Relaxed structures: C2/m Pt3Si(110) on I-42d CuBS2(101)

4 cells of Pt3Si(110) on 4 of CuBS2(101), with [1-11] along [010]; the film is strained by +3.2% and −4.4% in the plane and +1.0% along its normal. The learned potential PET-MAD placed the film on the substrate, for up to three pairs of terminations. DFT then relaxed up to 6 Å on each side of the interface, with the rest of the substrate held and the rest of the film rigid, and the same atoms of each slab alone.

The interface (40 B, 40 Cu, 72 Pt, 80 S and 24 Si atoms), relaxed in r2SCAN+rVV10:
256
Lattice="-9.9487 0 0 0 -10.2938 0 0 0 48" pbc="T T F"
S -8.737 -7.147 6.934
S -3.763 -7.147 6.934
S -6.25 -2 6.934
S -1.276 -2 6.934
S -6.483 -9.229 7.563
S -1.509 -9.229 7.563
S -8.97 -4.083 7.563
S -3.996 -4.083 7.563
B -9.681 -5.791 7.751
B -4.706 -5.791 7.751
B -7.193 -0.644 7.751
B -2.219 -0.644 7.751
B -7.485 -7.732 8.239
B -2.511 -7.732 8.239
B -4.998 -2.586 8.239
B -0.024 -2.586 8.239
S -6.295 -6.141 8.581
S -1.321 -6.141 8.581
S -8.783 -0.995 8.581
S -3.808 -0.995 8.581
Cu -5.037 -9.566 9.309
Cu -0.063 -9.566 9.309
Cu -7.524 -4.419 9.309
Cu -2.55 -4.419 9.309
S -8.433 -8.053 9.897
S -3.459 -8.053 9.897
S -5.946 -2.906 9.897
S -0.972 -2.906 9.897
Cu -9.942 -6.439 10.391
Cu -4.967 -6.439 10.391
Cu -7.454 -1.292 10.391
Cu -2.48 -1.292 10.391
S -6.221 -9.869 11.204
S -1.247 -9.869 11.204
S -8.708 -4.722 11.204
S -3.734 -4.722 11.204
B -7.465 -8.421 11.523
B -2.49 -8.421 11.523
B -4.977 -3.274 11.523
B -0.003 -3.274 11.523
S -6.481 -6.826 12.058
S -1.507 -6.826 12.058
S -8.968 -1.679 12.058
S -3.994 -1.679 12.058
B -7.462 -5.239 12.603
B -2.487 -5.239 12.603
B -4.974 -0.092 12.603
B 0 -0.092 12.603
S -8.705 -8.926 12.917
S -3.731 -8.926 12.917
S -6.218 -3.779 12.917
S -1.244 -3.779 12.917
Cu -4.974 -7.211 13.691
Cu 0 -7.211 13.691
Cu -7.462 -2.064 13.691
Cu -2.487 -2.064 13.691
S -8.442 -5.624 14.236
S -3.468 -5.624 14.236
S -5.955 -0.477 14.236
S -0.981 -0.477 14.236
Cu -7.462 -9.184 14.78
Cu -2.487 -9.184 14.78
Cu -4.974 -4.037 14.78
Cu 0 -4.037 14.78
S -6.218 -7.47 15.555
S -1.244 -7.47 15.555
S -8.705 -2.323 15.555
S -3.731 -2.323 15.555
B -7.462 -6.009 15.869
B -2.487 -6.009 15.869
B -4.974 -0.863 15.869
B 0 -0.863 15.869
S -8.968 -9.569 16.413
S -3.994 -9.569 16.413
S -6.481 -4.422 16.413
S -1.507 -4.422 16.413
B -4.974 -7.982 16.957
B 0 -7.982 16.957
B -7.462 -2.835 16.957
B -2.487 -2.835 16.957
S -8.705 -6.522 17.272
S -3.731 -6.522 17.272
S -6.218 -1.375 17.272
S -1.244 -1.375 17.272
Cu -7.462 -9.954 18.046
Cu -2.487 -9.954 18.046
Cu -4.974 -4.808 18.046
Cu 0 -4.808 18.046
S -5.955 -8.367 18.591
S -0.981 -8.367 18.591
S -8.442 -3.22 18.591
S -3.468 -3.22 18.591
Cu -7.462 -6.78 19.135
Cu -2.487 -6.78 19.135
Cu -4.974 -1.633 19.135
Cu 0 -1.633 19.135
S -8.705 -10.213 19.91
S -3.731 -10.213 19.91
S -6.218 -5.066 19.91
S -1.244 -5.066 19.91
B -4.974 -8.753 20.224
B 0 -8.753 20.224
B -7.462 -3.606 20.224
B -2.487 -3.606 20.224
S -8.968 -7.165 20.768
S -3.994 -7.165 20.768
S -6.481 -2.018 20.768
S -1.507 -2.018 20.768
B -4.974 -5.578 21.312
B 0 -5.578 21.312
B -7.462 -0.431 21.312
B -2.487 -0.431 21.312
S -6.218 -9.265 21.627
S -1.244 -9.265 21.627
S -8.705 -4.118 21.627
S -3.731 -4.118 21.627
Cu -7.462 -7.551 22.401
Cu -2.487 -7.551 22.401
Cu -4.974 -2.404 22.401
Cu 0 -2.404 22.401
S -5.938 -5.952 22.948
S -8.453 -0.808 22.94
S -3.46 -0.814 22.931
S -0.981 -5.962 22.958
Cu -4.984 -9.552 23.487
Cu -0.057 -9.56 23.526
Cu -7.554 -4.438 23.528
Cu -2.541 -4.413 23.524
S -8.72 -7.84 24.224
S -3.712 -7.841 24.235
S -6.279 -2.713 24.177
S -1.278 -2.687 24.219
B -4.938 -6.358 24.567
B -0.012 -6.366 24.601
B -7.489 -1.217 24.575
B -2.492 -1.206 24.572
S -6.434 -9.969 25.141
S -1.468 -9.98 25.226
S -8.995 -4.801 25.237
S -3.962 -4.815 25.237
B -7.401 -8.331 25.548
B -2.468 -8.371 25.643
B -5.033 -3.206 25.593
B -0.083 -3.167 25.673
S -6.227 -6.835 25.896
S -3.899 -1.673 25.863
S -1.236 -6.91 26.01
S -8.831 -1.635 25.957
S -6.264 -3.499 27.004
Cu -7.654 -5.307 27.053
Cu -2.641 -5.329 27.114
Cu -5.233 -0.055 27.123
S -3.462 -8.817 27.214
S -8.173 -8.644 27.227
S -1.225 -3.461 27.159
Cu -9.801 -10.255 27.507
Cu -4.845 -7.204 27.631
Cu -2.67 -1.758 27.648
Cu -9.613 -6.986 27.74
Cu -7.368 -1.648 27.71
Pt -6.611 -8.846 29.087
Pt -1.488 -6.147 29.333
Pt -6.329 -3.644 29.301
Si -3.697 -5.34 29.461
Pt -0.749 -3.585 29.501
Pt -5.65 -1.045 29.545
Pt -1.253 -0.97 29.471
Pt -0.652 -8.71 29.589
Pt -3.368 -8.164 29.599
Pt -5.899 -6.253 29.629
Pt -8.541 -5.389 29.575
Si -3.451 -0.242 29.585
Si -8.503 -2.737 29.713
Pt -3.537 -3.008 29.762
Pt -8.461 -0.439 29.777
Si -8.492 -7.683 29.89
Pt -4.994 -9.529 31.496
Si -0.062 -9.875 31.609
Si -5.034 -7.258 31.591
Si -0.04 -4.644 31.584
Si -4.971 -2.163 31.626
Pt -0.083 -6.939 31.711
Pt -2.872 -6.292 31.704
Pt -5.037 -4.473 31.693
Pt -7.728 -3.718 31.748
Pt -0.012 -1.916 31.739
Pt -7.766 -8.894 31.8
Pt -2.812 -1.151 31.787
Pt -2.193 -8.853 32.105
Pt -7.203 -6.303 32.139
Pt -2.191 -3.737 32.111
Pt -7.07 -1.155 32.105
Pt -9.732 -8.912 33.807
Pt -4.747 -6.337 33.823
Pt -9.71 -3.764 33.828
Pt -4.745 -1.172 33.821
Pt -4.128 -8.893 34.209
Pt -9.102 -6.319 34.209
Pt -4.128 -3.746 34.209
Pt -9.102 -1.173 34.209
Pt -6.91 -8.178 34.282
Si -1.906 -7.915 34.293
Pt -1.936 -5.605 34.282
Si -6.88 -5.342 34.293
Pt -6.91 -3.032 34.282
Si -1.906 -2.768 34.293
Pt -1.936 -0.458 34.282
Si -6.88 -0.195 34.293
Si -3.366 -9.943 36.249
Si -8.341 -7.37 36.249
Si -3.366 -4.796 36.249
Si -8.341 -2.223 36.249
Pt -8.317 -9.68 36.26
Pt -1.145 -8.963 36.332
Pt -3.343 -7.107 36.26
Pt -6.119 -6.39 36.332
Pt -8.317 -4.533 36.26
Pt -1.145 -3.817 36.332
Pt -3.343 -1.96 36.26
Pt -6.119 -1.243 36.332
Pt -5.501 -8.954 36.716
Pt -0.527 -6.38 36.716
Pt -5.501 -3.807 36.716
Pt -0.527 -1.234 36.716
Pt -3.102 -8.972 38.403
Pt -8.077 -6.399 38.403
Pt -3.102 -3.825 38.403
Pt -8.077 -1.252 38.403
Pt -7.414 -8.966 38.752
Pt -2.439 -6.393 38.752
Pt -7.414 -3.82 38.752
Pt -2.439 -1.246 38.752
Pt -0.308 -8.26 38.853
Si -5.221 -7.993 38.949
Pt -5.282 -5.687 38.853
Si -0.247 -5.42 38.949
Pt -0.308 -3.113 38.853
Si -5.221 -2.846 38.949
Pt -5.282 -0.54 38.853
Si -0.247 -0.273 38.949
Pt -1.733 -9.777 40.828
Pt -6.707 -7.203 40.828
Pt -1.733 -4.63 40.828
Pt -6.707 -2.056 40.828
Si -6.677 -10.016 40.946
Si -1.703 -7.443 40.946
Si -6.677 -4.869 40.946
Si -1.703 -2.296 40.946
Pt -4.52 -9.047 40.963
Pt -9.494 -6.473 40.963
Pt -4.52 -3.9 40.963
Pt -9.494 -1.326 40.963
Pt -8.787 -9.073 41.114
Pt -3.813 -6.5 41.114
Pt -8.787 -3.926 41.114
Pt -3.813 -1.353 41.114

The strained slab of C2/m Pt3Si(110) alone (72 Pt and 24 Si atoms), relaxed in r2SCAN+rVV10:
96
Lattice="-9.9487 0 0 0 -10.2938 0 0 0 25.6" pbc="T T F"
Pt -6.378 -8.787 6.923
Pt -1.404 -6.213 6.923
Pt -6.378 -3.64 6.923
Pt -1.404 -1.067 6.923
Pt -0.723 -8.813 7.086
Si -8.508 -7.873 7.09
Pt -5.697 -6.24 7.086
Si -3.534 -5.299 7.09
Pt -0.723 -3.666 7.086
Si -8.508 -2.726 7.09
Pt -5.697 -1.093 7.086
Si -3.534 -0.152 7.09
Pt -3.503 -8.108 7.257
Pt -8.477 -5.535 7.257
Pt -3.503 -2.961 7.257
Pt -8.477 -0.388 7.257
Si -0.009 -9.84 9.093
Si -4.984 -7.267 9.093
Si -0.009 -4.693 9.093
Si -4.984 -2.12 9.093
Pt -4.958 -9.578 9.217
Pt -9.932 -7.004 9.217
Pt -4.958 -4.431 9.217
Pt -9.932 -1.857 9.217
Pt -7.754 -8.865 9.295
Pt -2.78 -6.292 9.295
Pt -7.754 -3.719 9.295
Pt -2.78 -1.145 9.295
Pt -2.147 -8.868 9.658
Pt -7.122 -6.294 9.658
Pt -2.147 -3.721 9.658
Pt -7.122 -1.147 9.658
Pt -9.683 -8.897 11.332
Pt -4.708 -6.324 11.332
Pt -9.683 -3.75 11.332
Pt -4.708 -1.177 11.332
Pt -4.089 -8.88 11.737
Pt -9.063 -6.306 11.737
Pt -4.089 -3.733 11.737
Pt -9.063 -1.16 11.737
Pt -6.871 -8.166 11.81
Si -1.867 -7.902 11.821
Pt -1.897 -5.592 11.81
Si -6.841 -5.329 11.821
Pt -6.871 -3.019 11.81
Si -1.867 -2.755 11.821
Pt -1.897 -0.445 11.81
Si -6.841 -0.182 11.821
Si -3.328 -9.93 13.777
Pt -8.278 -9.667 13.788
Si -8.302 -7.357 13.777
Pt -3.304 -7.094 13.788
Si -3.328 -4.783 13.777
Pt -8.278 -4.52 13.788
Si -8.302 -2.21 13.777
Pt -3.304 -1.947 13.788
Pt -1.106 -8.951 13.86
Pt -6.08 -6.377 13.86
Pt -1.106 -3.804 13.86
Pt -6.08 -1.23 13.86
Pt -5.462 -8.941 14.244
Pt -0.488 -6.368 14.244
Pt -5.462 -3.794 14.244
Pt -0.488 -1.221 14.244
Pt -3.063 -8.96 15.931
Pt -8.038 -6.386 15.931
Pt -3.063 -3.813 15.931
Pt -8.038 -1.239 15.931
Pt -7.375 -8.954 16.28
Pt -2.401 -6.38 16.28
Pt -7.375 -3.807 16.28
Pt -2.401 -1.233 16.28
Pt -0.269 -8.247 16.381
Pt -5.243 -5.674 16.381
Pt -0.269 -3.1 16.381
Pt -5.243 -0.527 16.381
Si -5.182 -7.98 16.477
Si -0.208 -5.407 16.477
Si -5.182 -2.834 16.477
Si -0.208 -0.26 16.477
Pt -1.694 -9.764 18.356
Pt -6.668 -7.19 18.356
Pt -1.694 -4.617 18.356
Pt -6.668 -2.043 18.356
Si -6.638 -10.003 18.474
Pt -4.481 -9.034 18.491
Si -1.664 -7.43 18.474
Pt -9.455 -6.46 18.491
Si -6.638 -4.856 18.474
Pt -4.481 -3.887 18.491
Si -1.664 -2.283 18.474
Pt -9.455 -1.313 18.491
Pt -8.748 -9.06 18.642
Pt -3.774 -6.487 18.642
Pt -8.748 -3.913 18.642
Pt -3.774 -1.34 18.642

The interface (40 B, 40 Cu, 72 Pt, 80 S and 24 Si atoms), relaxed in r2SCAN+rVV10:
256
Lattice="-9.9487 0 0 0 -10.2938 0 0 0 48" pbc="T T F"
S -8.737 -7.147 6.959
S -3.763 -7.147 6.959
S -6.25 -2 6.959
S -1.276 -2 6.959
S -6.483 -9.229 7.588
S -1.509 -9.229 7.588
S -8.97 -4.083 7.588
S -3.996 -4.083 7.588
B -9.681 -5.791 7.776
B -4.706 -5.791 7.776
B -7.193 -0.644 7.776
B -2.219 -0.644 7.776
B -7.485 -7.732 8.264
B -2.511 -7.732 8.264
B -4.998 -2.586 8.264
B -0.024 -2.586 8.264
S -6.295 -6.141 8.606
S -1.321 -6.141 8.606
S -8.783 -0.995 8.606
S -3.808 -0.995 8.606
Cu -5.037 -9.566 9.334
Cu -0.063 -9.566 9.334
Cu -7.524 -4.419 9.334
Cu -2.55 -4.419 9.334
S -8.433 -8.053 9.921
S -3.459 -8.053 9.921
S -5.946 -2.906 9.921
S -0.972 -2.906 9.921
Cu -9.942 -6.439 10.415
Cu -4.967 -6.439 10.415
Cu -7.454 -1.292 10.415
Cu -2.48 -1.292 10.415
S -6.221 -9.869 11.229
S -1.247 -9.869 11.229
S -8.708 -4.722 11.229
S -3.734 -4.722 11.229
B -7.465 -8.421 11.547
B -2.49 -8.421 11.547
B -4.977 -3.274 11.547
B -0.003 -3.274 11.547
S -6.481 -6.826 12.083
S -1.507 -6.826 12.083
S -8.968 -1.679 12.083
S -3.994 -1.679 12.083
B -7.462 -5.239 12.627
B -2.487 -5.239 12.627
B -4.974 -0.092 12.627
B 0 -0.092 12.627
S -8.705 -8.926 12.941
S -3.731 -8.926 12.941
S -6.218 -3.779 12.941
S -1.244 -3.779 12.941
Cu -4.974 -7.211 13.716
Cu 0 -7.211 13.716
Cu -7.462 -2.064 13.716
Cu -2.487 -2.064 13.716
S -8.442 -5.624 14.26
S -3.468 -5.624 14.26
S -5.955 -0.477 14.26
S -0.981 -0.477 14.26
Cu -7.462 -9.184 14.805
Cu -2.487 -9.184 14.805
Cu -4.974 -4.037 14.805
Cu 0 -4.037 14.805
S -6.218 -7.47 15.579
S -1.244 -7.47 15.579
S -8.705 -2.323 15.579
S -3.731 -2.323 15.579
B -7.462 -6.009 15.893
B -2.487 -6.009 15.893
B -4.974 -0.863 15.893
B 0 -0.863 15.893
S -8.968 -9.569 16.438
S -3.994 -9.569 16.438
S -6.481 -4.422 16.438
S -1.507 -4.422 16.438
B -4.974 -7.982 16.982
B 0 -7.982 16.982
B -7.462 -2.835 16.982
B -2.487 -2.835 16.982
S -8.705 -6.522 17.296
S -3.731 -6.522 17.296
S -6.218 -1.375 17.296
S -1.244 -1.375 17.296
Cu -7.462 -9.954 18.071
Cu -2.487 -9.954 18.071
Cu -4.974 -4.808 18.071
Cu 0 -4.808 18.071
S -5.955 -8.367 18.615
S -0.981 -8.367 18.615
S -8.442 -3.22 18.615
S -3.468 -3.22 18.615
Cu -7.462 -6.78 19.16
Cu -2.487 -6.78 19.16
Cu -4.974 -1.633 19.16
Cu 0 -1.633 19.16
S -8.705 -10.213 19.934
S -3.731 -10.213 19.934
S -6.218 -5.066 19.934
S -1.244 -5.066 19.934
B -4.974 -8.753 20.248
B 0 -8.753 20.248
B -7.462 -3.606 20.248
B -2.487 -3.606 20.248
S -8.968 -7.165 20.793
S -3.994 -7.165 20.793
S -6.481 -2.018 20.793
S -1.507 -2.018 20.793
B -4.974 -5.578 21.337
B 0 -5.578 21.337
B -7.462 -0.431 21.337
B -2.487 -0.431 21.337
S -6.218 -9.265 21.651
S -1.244 -9.265 21.651
S -8.705 -4.118 21.651
S -3.731 -4.118 21.651
Cu -7.462 -7.551 22.426
Cu -2.487 -7.551 22.426
Cu -4.974 -2.404 22.426
Cu 0 -2.404 22.426
S -5.952 -5.964 22.969
S -0.977 -5.96 22.971
S -8.447 -0.812 22.964
S -3.46 -0.81 22.981
Cu -5.022 -9.558 23.535
Cu -7.504 -4.417 23.539
Cu -2.532 -4.418 23.533
Cu -0.059 -9.56 23.553
S -8.725 -7.838 24.245
S -3.738 -7.848 24.24
S -6.23 -2.693 24.241
S -1.258 -2.694 24.23
B -4.986 -6.385 24.606
B -0.005 -6.371 24.605
B -7.471 -1.216 24.591
B -2.487 -1.226 24.618
S -6.488 -9.948 25.198
S -8.94 -4.816 25.229
S -3.976 -4.823 25.212
S -1.475 -9.975 25.262
B -4.982 -3.216 25.638
B -0.008 -3.194 25.628
B -2.511 -8.355 25.676
B -7.482 -8.32 25.668
S -1.311 -6.852 25.976
S -6.273 -6.832 25.982
S -8.732 -1.725 25.974
S -3.774 -1.725 25.992
Cu -5.15 -0.116 26.953
Cu -2.664 -5.222 27.057
S -1.085 -3.531 27.141
S -3.634 -8.732 27.161
S -8.552 -8.604 27.202
Cu -7.696 -5.168 27.192
S -6.009 -3.56 27.216
Cu -0.053 -0.147 27.151
Cu -9.772 -6.756 27.678
Cu -4.648 -6.82 27.668
Cu -7.23 -1.695 27.717
Cu -2.288 -1.772 27.758
Pt -5.665 -5.134 29.214
Si -1.063 -0.045 29.304
Si -0.728 -5.253 29.353
Pt -0.591 -2.919 29.362
Si -5.607 -2.409 29.396
Pt -5.964 -0.144 29.441
Pt -8.039 -8.473 29.522
Pt -3.788 -8.516 29.52
Pt -1.052 -8.045 29.589
Pt -8.427 -5.855 29.602
Pt -2.946 -5.927 29.578
Pt -3.467 -3.36 29.625
Pt -8.747 -0.767 29.558
Si -5.959 -7.379 29.716
Pt -7.855 -3.296 29.843
Pt -3.26 -0.761 29.828
Pt -0.73 -1.04 31.496
Pt -5.553 -8.717 31.627
Pt -0.547 -6.155 31.581
Pt -5.609 -3.533 31.567
Si -7.712 -9.706 31.667
Si -2.72 -7.091 31.824
Pt -4.893 -6.098 31.807
Si -2.836 -2.078 31.831
Pt -9.858 -8.76 31.916
Si -7.742 -4.582 31.91
Pt -2.721 -9.383 32.016
Pt -7.639 -6.918 31.99
Pt -9.905 -3.558 31.961
Pt -4.951 -0.956 32.025
Pt -2.679 -4.399 32.079
Pt -7.728 -1.679 32.051
Pt -4.168 -7.918 33.921
Pt -9.124 -5.421 33.941
Pt -4.159 -2.841 33.92
Pt -9.137 -0.233 33.938
Si -4.135 -10.225 34.028
Pt -6.947 -8.747 34.011
Si -9.135 -7.729 33.972
Pt -1.948 -6.181 34.033
Si -4.173 -5.141 33.984
Pt -6.964 -3.59 34.019
Si -9.156 -2.523 34.011
Pt -1.967 -1.019 33.987
Pt -1.352 -8.741 34.395
Pt -6.327 -6.167 34.395
Pt -1.352 -3.594 34.395
Pt -6.327 -1.02 34.395
Pt -8.918 -8.706 36.114
Pt -3.944 -6.132 36.114
Pt -8.918 -3.559 36.114
Pt -3.944 -0.985 36.114
Pt -3.339 -8.715 36.499
Pt -8.313 -6.142 36.499
Pt -3.339 -3.568 36.499
Pt -8.313 -0.995 36.499
Si -1.117 -9.693 36.583
Pt -6.12 -9.429 36.572
Si -6.091 -7.119 36.583
Pt -1.146 -6.856 36.572
Si -1.117 -4.546 36.583
Pt -6.12 -4.282 36.572
Si -6.091 -1.972 36.583
Pt -1.146 -1.709 36.572
Pt -7.564 -7.938 38.484
Pt -2.59 -5.364 38.484
Pt -7.564 -2.791 38.484
Pt -2.59 -0.218 38.484
Pt -0.42 -8.655 38.596
Pt -5.394 -6.081 38.596
Pt -0.42 -3.508 38.596
Pt -5.394 -0.934 38.596
Pt -4.601 -8.643 38.863
Pt -9.575 -6.07 38.863
Pt -4.601 -3.497 38.863
Pt -9.575 -0.923 38.863
Si -7.47 -10.178 39.101
Si -2.496 -7.605 39.101
Si -7.47 -5.031 39.101
Si -2.496 -2.458 39.101
Pt -9.132 -9.476 40.993
Pt -6.355 -8.809 40.953
Pt -4.158 -6.903 40.993
Pt -1.381 -6.236 40.953
Pt -9.132 -4.329 40.993
Pt -6.355 -3.663 40.953
Pt -4.158 -1.756 40.993
Pt -1.381 -1.089 40.953
Si -4.186 -9.738 41.054
Pt -2.026 -8.825 41.077
Si -9.16 -7.164 41.054
Pt -7 -6.252 41.077
Si -4.186 -4.591 41.054
Pt -2.026 -3.679 41.077
Si -9.16 -2.018 41.054
Pt -7 -1.105 41.077

The strained slab of C2/m Pt3Si(110) alone (72 Pt and 24 Si atoms), relaxed in r2SCAN+rVV10:
96
Lattice="-9.9487 0 0 0 -10.2938 0 0 0 25.6" pbc="T T F"
Pt -8.286 -8.689 6.946
Pt -3.311 -0.968 6.945
Si -6.108 -7.808 7.014
Pt -3.312 -6.115 6.951
Si -1.133 -5.235 7.014
Pt -8.286 -3.543 6.952
Si -6.108 -2.661 7.013
Si -1.133 -0.088 7.013
Pt -3.907 -8.699 7.097
Pt -1.159 -8.055 7.117
Pt -8.881 -6.126 7.098
Pt -6.134 -5.481 7.118
Pt -3.907 -3.552 7.095
Pt -1.158 -2.908 7.114
Pt -8.881 -0.979 7.095
Pt -6.133 -0.335 7.115
Si -7.765 -9.857 8.929
Si -2.79 -7.283 8.935
Si -7.764 -4.707 8.938
Si -2.79 -2.136 8.927
Pt -5.661 -8.828 9.216
Pt -0.686 -6.253 9.216
Pt -5.658 -3.679 9.216
Pt -0.686 -1.106 9.216
Pt -9.817 -8.796 9.474
Pt -4.844 -6.223 9.475
Pt -9.819 -3.649 9.475
Pt -4.842 -1.076 9.474
Pt -2.656 -9.525 9.572
Pt -7.631 -6.951 9.571
Pt -2.658 -4.377 9.571
Pt -7.631 -1.804 9.572
Pt -4.054 -7.997 11.464
Si -9.057 -7.736 11.486
Pt -9.028 -5.424 11.463
Si -4.083 -5.162 11.487
Pt -4.054 -2.849 11.464
Si -9.058 -2.588 11.487
Pt -9.028 -0.276 11.464
Si -4.082 -0.016 11.486
Pt -6.868 -8.742 11.635
Pt -1.894 -6.169 11.635
Pt -6.869 -3.595 11.634
Pt -1.893 -1.021 11.635
Pt -1.291 -8.749 11.93
Pt -6.265 -6.175 11.93
Pt -1.291 -3.602 11.93
Pt -6.265 -1.028 11.93
Pt -8.856 -8.713 13.649
Pt -3.882 -6.14 13.649
Pt -8.856 -3.567 13.649
Pt -3.882 -0.993 13.649
Pt -3.277 -8.723 14.034
Pt -8.251 -6.149 14.034
Pt -3.277 -3.576 14.034
Pt -8.251 -1.003 14.034
Si -1.055 -9.701 14.118
Pt -6.059 -9.437 14.107
Si -6.029 -7.127 14.118
Pt -1.085 -6.864 14.107
Si -1.055 -4.554 14.118
Pt -6.059 -4.29 14.107
Si -6.029 -1.98 14.118
Pt -1.085 -1.717 14.107
Pt -7.502 -7.946 16.02
Pt -2.528 -5.372 16.02
Pt -7.502 -2.799 16.02
Pt -2.528 -0.226 16.02
Pt -0.358 -8.662 16.131
Pt -5.333 -6.089 16.131
Pt -0.358 -3.516 16.131
Pt -5.333 -0.942 16.131
Pt -4.539 -8.651 16.399
Pt -9.514 -6.078 16.399
Pt -4.539 -3.505 16.399
Pt -9.514 -0.931 16.399
Si -7.409 -10.186 16.636
Si -2.434 -7.613 16.636
Si -7.409 -5.039 16.636
Si -2.434 -2.466 16.636
Pt -9.071 -9.484 18.529
Pt -6.294 -8.817 18.489
Pt -4.096 -6.911 18.529
Pt -1.319 -6.244 18.489
Pt -9.071 -4.337 18.529
Pt -6.294 -3.671 18.489
Pt -4.096 -1.764 18.529
Pt -1.319 -1.097 18.489
Si -4.124 -9.746 18.589
Pt -1.964 -8.833 18.612
Si -9.099 -7.172 18.589
Pt -6.938 -6.26 18.612
Si -4.124 -4.599 18.589
Pt -1.964 -3.687 18.612
Si -9.099 -2.025 18.589
Pt -6.938 -1.113 18.612
